Relaxed point defects in Sc4C3 (I-43d)

Each is one defect in a periodic cell, named by the atoms that it adds and removes. Nearby atoms may have rearranged, and its site needn't be the most stable one. Unless it was free, the lattice is the bulk crystal's, which may come from another functional.

One interstitial Ni atom (C30NiSc40), relaxed in r2SCAN with the lattice free:
71
Lattice="7.2861 0.0572 -7.2529 -0.0444 -7.2366 -7.2406 3.6418 -3.5802 -25.3578" pbc="T T T"
Sc 10.004 -9.337 -34.862
Ni 7.865 -9.339 -34.395
C 10.224 -7.123 -34.438
Sc 7.625 -7.501 -32.822
C 9.023 -9.85 -32.741
Sc 3.869 -10.495 -32.23
Sc 8.759 -4.998 -31.145
C 8.265 -7.158 -30.749
Sc 8.737 -9.338 -30.444
Sc 5.744 -8.692 -30.393
C 3.59 -9.032 -29.874
C 5.482 -6.299 -28.984
C 9.126 -4.461 -29.013
Sc 6.889 -3.982 -28.728
Sc 7.651 -6.838 -28.62
C 7.294 -8.991 -28.145
Sc 5.257 -8.582 -27.481
Sc 5.088 -5.744 -26.821
Sc 9.354 -4.944 -26.822
C 7.245 -5.411 -26.211
Sc 7.665 -7.551 -25.659
Sc 6.774 -3.342 -25.549
C 5.501 -8.105 -25.319
Sc 3.313 -7.559 -24.994
C 3.639 -5.412 -24.425
Sc 5.801 -5.817 -23.871
Sc 8.747 -5.049 -23.874
C 8.196 -7.175 -23.506
C 6.26 -3.634 -23.452
Sc 5.782 -8.714 -23.175
C 3.605 -9.051 -22.739
Sc 3.238 -6.892 -22.084
Sc 4.055 -4.02 -22.144
C 5.408 -6.344 -21.717
Sc 7.595 -6.886 -21.36
Sc 6.948 -3.931 -21.353
C 2.665 -7.216 -19.931
C 4.628 -3.533 -19.928
Sc 5.074 -5.721 -19.574
C 7.245 -5.383 -19.06
Sc 7.585 -7.522 -18.454
Sc 6.928 -3.237 -18.444
C 5.435 -8.067 -18.12
Sc 3.272 -7.559 -17.782
Sc 3.968 -3.254 -17.745
C 3.617 -5.398 -17.218
Sc 5.765 -5.772 -16.637
C 6.396 -3.627 -16.305
Sc 3.237 -6.923 -14.852
Sc 3.986 -3.966 -14.826
C 5.38 -6.304 -14.469
C 1.819 -4.447 -14.523
Sc 6.909 -3.939 -14.133
C 7.26 -1.794 -13.599
Sc 2.177 -2.16 -13.03
Sc 5.118 -1.402 -13.023
C 2.587 -7.319 -12.77
C 4.577 -3.542 -12.705
Sc 2.123 -5.138 -12.364
Sc 5.043 -5.713 -12.28
Sc 6.931 -3.197 -11.242
C 1.779 -2.607 -10.873
Sc 3.893 -3.274 -10.55
C 3.311 -5.41 -10.537
Sc 1.397 -5.107 -9.394
C 0.809 -7.247 -9.019
Sc 1.484 -2.163 -8.696
Sc 5.815 -1.465 -8.74
C 3.659 -1.831 -8.221
C 1.814 -4.524 -7.206
Sc 2.128 -2.206 -5.787
